Relaxed structures from a DFT study of atomic Cl adsorbed on bare Mo(110)

They can include metastable forms and reference structures, such as a clean host or a free molecule. Learned potentials proposed many of the starting structures, and made any amorphous part.

A slab (ClMo64), relaxed in rev-vdW-DF2 with the first 32 atoms held:
65
Lattice="10.9054 0 0 -3.6351 10.2817 0 0 0 24.0312" pbc="T T F"
Mo 0.909 1.286 5.007
Mo 3.635 1.286 5.007
Mo 6.361 1.286 5.007
Mo 9.088 1.286 5.007
Mo 0 3.856 5.007
Mo 2.727 3.856 5.007
Mo 5.453 3.856 5.007
Mo 8.179 3.856 5.007
Mo -0.909 6.426 5.007
Mo 1.817 6.426 5.007
Mo 4.544 6.426 5.007
Mo 7.27 6.426 5.007
Mo -1.817 8.997 5.007
Mo 0.909 8.997 5.007
Mo 3.635 8.997 5.007
Mo 6.361 8.997 5.007
Mo 0 0 7.232
Mo 2.727 0 7.232
Mo 5.453 0 7.232
Mo 8.179 0 7.232
Mo -0.909 2.57 7.232
Mo 1.817 2.57 7.232
Mo 4.544 2.57 7.232
Mo 7.27 2.57 7.232
Mo -1.817 5.141 7.232
Mo 0.909 5.141 7.232
Mo 3.635 5.141 7.232
Mo 6.361 5.141 7.232
Mo -2.727 7.711 7.232
Mo 0 7.711 7.232
Mo 2.727 7.711 7.232
Mo 5.453 7.711 7.232
Mo 3.619 1.279 9.449
Mo 7.27 6.443 9.449
Mo 0.909 1.285 9.463
Mo 6.355 1.293 9.479
Mo 9.087 1.286 9.456
Mo -0.001 3.853 9.458
Mo 2.727 3.851 9.466
Mo 5.456 3.853 9.477
Mo 8.169 3.859 9.479
Mo -0.91 6.425 9.468
Mo 1.817 6.426 9.459
Mo 4.548 6.426 9.465
Mo -1.817 8.996 9.468
Mo 0.909 8.998 9.468
Mo 3.637 8.998 9.458
Mo 6.362 8.996 9.463
Mo 2.727 0.003 11.598
Mo 8.171 -0.001 11.6
Mo 10.901 0.003 11.591
Mo 7.348 2.515 11.639
Mo -0.911 2.578 11.6
Mo 1.835 2.574 11.599
Mo 4.514 2.594 11.629
Mo -1.806 5.149 11.586
Mo 0.905 5.138 11.605
Mo 3.563 5.191 11.595
Mo 6.329 5.161 11.629
Mo -0.009 7.717 11.599
Mo 2.728 7.716 11.605
Mo 5.455 7.693 11.599
Mo 8.176 7.709 11.598
Mo 1.814 10.268 11.586
Cl 6.023 3.452 13.534

A slab (ClMo64), relaxed in vdW-DF2 with the first 32 atoms held:
65
Lattice="11.1831 0 0 -3.7277 10.5435 0 0 0 24.6432" pbc="T T F"
Mo 0.932 1.318 5.134
Mo 3.727 1.318 5.134
Mo 6.523 1.318 5.134
Mo 9.319 1.318 5.134
Mo 0 3.954 5.134
Mo 2.796 3.954 5.134
Mo 5.592 3.954 5.134
Mo 8.387 3.954 5.134
Mo -0.932 6.59 5.134
Mo 1.864 6.59 5.134
Mo 4.66 6.59 5.134
Mo 7.456 6.59 5.134
Mo -1.864 9.226 5.134
Mo 0.932 9.226 5.134
Mo 3.727 9.226 5.134
Mo 6.523 9.226 5.134
Mo 0 0 7.417
Mo 2.796 0 7.417
Mo 5.592 0 7.417
Mo 8.387 0 7.417
Mo -0.932 2.636 7.417
Mo 1.864 2.636 7.417
Mo 4.66 2.636 7.417
Mo 7.456 2.636 7.417
Mo -1.864 5.272 7.417
Mo 0.932 5.272 7.417
Mo 3.727 5.272 7.417
Mo 6.523 5.272 7.417
Mo -2.796 7.907 7.417
Mo 0 7.907 7.417
Mo 2.796 7.907 7.417
Mo 5.592 7.907 7.417
Mo 0.933 1.317 9.707
Mo 3.713 1.315 9.698
Mo 6.519 1.327 9.727
Mo 9.32 1.317 9.696
Mo 0 3.95 9.703
Mo 2.797 3.949 9.708
Mo 5.596 3.951 9.731
Mo 8.377 3.955 9.727
Mo -0.934 6.588 9.713
Mo 1.862 6.591 9.701
Mo 4.664 6.59 9.708
Mo 7.453 6.605 9.698
Mo -1.862 9.224 9.713
Mo 0.933 9.228 9.713
Mo 3.731 9.227 9.703
Mo 6.525 9.225 9.707
Mo 8.379 0.002 11.898
Mo 11.176 0.005 11.886
Mo 1.89 2.637 11.898
Mo 7.555 2.565 11.941
Mo 10.246 2.643 11.898
Mo 4.611 2.66 11.932
Mo -1.848 5.286 11.88
Mo 0.93 5.267 11.901
Mo 3.652 5.325 11.889
Mo 6.484 5.309 11.932
Mo -2.792 7.908 11.898
Mo -0.011 7.916 11.898
Mo 2.799 7.911 11.901
Mo 5.599 7.882 11.898
Mo -0.932 10.54 11.898
Mo 1.856 10.523 11.88
Cl 6.222 3.508 13.928

A slab (ClMo64), relaxed in RPBE with the first 32 atoms held:
65
Lattice="10.9969 0 0 -3.6656 10.3679 0 0 0 24.2328" pbc="T T F"
Mo 0.917 1.297 5.049
Mo 3.665 1.297 5.049
Mo 6.415 1.297 5.049
Mo 9.164 1.297 5.049
Mo 0 3.888 5.049
Mo 2.749 3.888 5.049
Mo 5.499 3.888 5.049
Mo 8.247 3.888 5.049
Mo -0.917 6.48 5.049
Mo 1.833 6.48 5.049
Mo 4.582 6.48 5.049
Mo 7.331 6.48 5.049
Mo -1.833 9.072 5.049
Mo 0.917 9.072 5.049
Mo 3.665 9.072 5.049
Mo 6.415 9.072 5.049
Mo 0 0 7.293
Mo 2.749 0 7.293
Mo 5.499 0 7.293
Mo 8.247 0 7.293
Mo -0.917 2.592 7.293
Mo 1.833 2.592 7.293
Mo 4.582 2.592 7.293
Mo 7.331 2.592 7.293
Mo -1.833 5.184 7.293
Mo 0.917 5.184 7.293
Mo 3.665 5.184 7.293
Mo 6.415 5.184 7.293
Mo -2.749 7.776 7.293
Mo 0 7.776 7.293
Mo 2.749 7.776 7.293
Mo 5.499 7.776 7.293
Mo 0.917 1.295 9.546
Mo 3.651 1.29 9.533
Mo 9.163 1.297 9.539
Mo -0.001 3.885 9.54
Mo 2.751 3.884 9.548
Mo 1.832 6.48 9.542
Mo 4.587 6.48 9.548
Mo 7.331 6.496 9.533
Mo 3.668 9.073 9.54
Mo 6.416 9.071 9.546
Mo 6.41 1.303 9.562
Mo 5.502 3.885 9.563
Mo 8.239 3.89 9.562
Mo -0.917 6.478 9.551
Mo -1.832 9.071 9.551
Mo 0.918 9.073 9.551
Mo 2.749 0.001 11.692
Mo 8.24 0.001 11.693
Mo 10.993 0.003 11.685
Mo 7.405 2.539 11.737
Mo 1.854 2.595 11.693
Mo 4.555 2.616 11.725
Mo 10.077 2.599 11.693
Mo -1.819 5.191 11.679
Mo 0.915 5.18 11.698
Mo 3.597 5.232 11.69
Mo 6.383 5.201 11.725
Mo -0.007 7.781 11.692
Mo 2.752 7.778 11.698
Mo 5.502 7.755 11.693
Mo 8.246 7.775 11.692
Mo 1.831 10.352 11.679
Cl 6.092 3.468 13.677
